Relaxed surfaces of NFZn2 (I-42d)

Miller indices refer to the conventional cell with roughly a = 4.7 Å, c = 9.7 Å. A slab's termination, or an adsorbate's site, needn't be the most stable one. Unless it was free, the lattice is the bulk crystal's, which may come from another functional.

A (101) slab (6 F, 6 N and 12 Zn atoms), relaxed in r2SCAN+rVV10 with the first 8 atoms held:
24
Lattice="4.6043 0 0 -2.3021 5.4163 0 0 0 25.6662" pbc="T T F"
Zn 1.151 4.938 11.138
N 2.302 3.459 11.403
Zn 1.434 1.861 11.924
N 2.302 0.262 12.445
Zn -1.151 4.2 12.71
F 0 2.481 13.487
Zn 3.17 0.882 14.008
F 2.302 4.7 14.528
N 0.348 0.071 6.887
Zn 3.558 1.147 7.233
Zn 2.235 3.817 7.395
N 2.437 2.207 8.229
Zn 1.215 0.729 8.497
F -0.092 4.591 9.458
Zn 3.219 2.88 9.856
F 0.041 1.276 10.301
Zn 1.143 2.98 15.237
N 2.336 1.542 15.576
Zn -0.787 5.365 16.166
N 0.005 3.714 16.615
Zn 3.523 2.169 16.946
F -0.059 0.397 17.549
Zn 1.377 4.028 17.828
F 2.582 2.878 18.646

A (114) slab (24 F, 24 N and 48 Zn atoms), relaxed in r2SCAN+rVV10 with the first 40 atoms held:
96
Lattice="6.5115 0 0 0 16.3016 0 0 0 25.6899" pbc="T T F"
Zn 4.684 7.921 10.766
Zn 1.428 16.072 10.766
N 1.628 5.724 10.887
F 4.884 5.724 10.887
F 1.628 13.875 10.887
N 4.884 13.875 10.887
Zn 1.828 7.602 11.007
Zn 5.084 15.753 11.007
Zn 3.456 2.545 11.746
Zn 0.2 10.696 11.746
N 0 0.348 11.866
F 3.256 0.348 11.866
F 0 8.499 11.866
N 3.256 8.499 11.866
Zn 6.312 2.226 11.986
Zn 3.056 10.377 11.986
Zn 1.428 5.32 12.725
Zn 4.684 13.471 12.725
F 1.628 3.123 12.845
N 4.884 3.123 12.845
N 1.628 11.274 12.845
F 4.884 11.274 12.845
Zn 5.084 5.001 12.965
Zn 1.828 13.152 12.965
Zn 3.456 8.095 13.704
Zn 0.2 16.246 13.704
N 0 5.898 13.824
F 3.256 5.898 13.824
F 0 14.049 13.824
N 3.256 14.049 13.824
Zn 6.312 7.776 13.944
Zn 3.056 15.927 13.944
Zn 4.684 2.72 14.683
Zn 1.428 10.87 14.683
N 1.628 0.522 14.803
F 4.884 0.522 14.803
F 1.628 8.673 14.803
N 4.884 8.673 14.803
Zn 1.828 2.4 14.924
Zn 5.084 10.551 14.924
F 5.268 11.004 7.11
N 5.73 2.223 7.177
Zn 6.423 3.914 7.171
Zn 4.53 12.677 7.524
N 0.395 5.519 7.835
Zn 0.223 0.928 7.944
F 6.179 13.654 7.943
Zn 5.83 6.928 8.058
F 1.833 9.236 8.131
N 2.754 12.862 8.124
Zn 1.795 14.464 8.13
F 3.332 5.982 8.295
Zn 3.141 7.905 8.316
Zn 4.851 2.632 8.791
Zn 1.851 11.244 8.777
N 1.505 16.18 8.791
N 4.913 8.295 8.871
Zn 5.64 10.007 8.856
Zn 2.678 1.321 9.069
F 4.543 0.28 9.266
Zn 0.239 5.117 9.726
N 3.312 2.898 9.843
N 0.267 11.108 9.849
Zn 2.945 4.779 9.856
Zn 3.437 13.23 9.916
F 3.532 11.048 10.122
Zn 6.228 12.878 10.077
F 6.495 3.145 10.204
Zn 0.589 5.455 15.497
F 3.326 11.424 15.451
F 0.096 3.256 15.592
Zn 3.521 13.582 15.586
N 0.066 11.21 15.966
N 3.376 2.866 16.052
Zn 0.996 16.25 16.52
Zn 4.627 8.171 16.56
Zn 6.126 12.912 16.562
F 1.03 14.266 16.794
Zn 4.232 1.386 16.856
Zn 2.848 4.321 17.07
N 1.339 5.481 17.219
N 4.412 13.528 17.259
Zn 0.967 10.489 17.474
N 5.838 0.469 17.585
Zn 2.091 7.197 17.613
F 0.533 8.48 17.569
F 2.893 0.071 17.653
Zn 4.78 15.241 17.806
Zn 6.322 4.912 18.096
N 3.815 7.753 18.146
Zn 3.328 12.252 18.065
F 4.558 4.481 18.309
Zn 6.407 1.804 18.614
Zn 3.253 9.437 18.603
N 2.274 10.966 18.769
F 0.449 3.337 19.331

A (213) slab (24 F, 24 N and 48 Zn atoms), relaxed in r2SCAN+rVV10 with the first 36 atoms held:
96
Lattice="10.2955 0 0 -2.0591 11.589 0 0 0 24.3932" pbc="T T F"
N 0 0.67 10.344
N -1.03 6.464 10.344
Zn 2.827 5.086 10.454
Zn 1.797 10.88 10.454
F 1.03 3.841 10.779
F 0 9.636 10.779
F 3.089 1.219 11.215
Zn 4.759 2.665 11.211
F 2.059 7.013 11.215
Zn 3.73 8.459 11.211
Zn 5.41 5.769 11.539
Zn 4.38 11.564 11.539
Zn 7.595 2.944 11.654
N 4.118 4.39 11.65
Zn 6.566 8.739 11.654
N 3.089 10.185 11.65
N 6.177 1.767 12.086
N 5.148 7.562 12.086
Zn 10.034 0.389 12.197
Zn 9.004 6.183 12.197
F 7.207 4.939 12.521
F 6.177 10.734 12.521
F 9.266 2.316 12.957
Zn 0.641 3.762 12.953
F 8.236 8.111 12.957
Zn -0.388 9.557 12.953
Zn 2.321 1.072 13.282
Zn 1.291 6.867 13.282
Zn 3.477 4.042 13.396
N 0 5.488 13.392
Zn 2.447 9.836 13.396
N -1.03 11.282 13.392
N 2.059 2.865 13.828
N 1.03 8.659 13.828
Zn 5.915 1.486 13.939
Zn 4.886 7.281 13.939
F 9.021 1.902 7.32
F 5.526 8.01 7.252
Zn 0.348 2.737 7.555
Zn 2.513 0.43 7.94
F 0.151 4.658 7.9
Zn 1.704 6.338 7.942
F -0.927 10.672 7.898
N 0.73 7.864 7.998
Zn 1.675 9.386 8.047
Zn 3.192 3.616 8.112
N 2.022 2.21 8.175
Zn 4.551 6.708 8.217
F 5.332 2.648 8.273
Zn 5.574 0.648 8.486
N 3.231 5.411 8.518
N 2.02 11.143 8.51
F 5.296 11.481 8.64
Zn 5.694 9.426 8.671
Zn 6.66 3.903 9.08
F 6.201 5.792 9.066
F 3.954 8.501 9.139
Zn 8.871 1.492 9.407
Zn 7.941 7.493 9.627
Zn 9.428 4.697 9.748
Zn -1.839 10.495 9.671
N 8.209 3.236 9.835
N 7.137 9.131 9.819
Zn 0.381 7.683 9.888
Zn 1.437 1.891 10.083
F 4.164 0.319 13.883
F 3.138 6.067 13.903
F 5.27 3.561 14.511
F 4.152 9.307 14.495
Zn -0.817 5.451 15.101
Zn -1.775 11.104 15.171
Zn 5.561 10.795 15.293
N 6.727 0.873 15.528
Zn 6.77 4.967 15.512
N 5.887 6.635 15.453
F 8.977 7.35 15.548
F 9.854 1.517 15.554
Zn 7.998 2.279 15.615
Zn 1.458 2.469 15.57
Zn 7.123 8.115 15.562
Zn 0.569 8.651 15.644
N 7.15 9.95 15.673
N 8.361 4.081 16.027
F 1.826 0.42 16.11
F 0.439 5.659 16.72
Zn 4.559 6.48 16.723
Zn 5.362 0.892 16.783
Zn -0.393 3.747 17.115
N 1.388 3.121 17.413
N 0.845 8.944 17.441
Zn 2.268 4.774 17.55
Zn 2.069 7.633 17.715
Zn 1.417 10.642 17.686
Zn 2.641 1.799 17.843
N 3.26 6.26 17.943
N 4.111 0.74 18.084
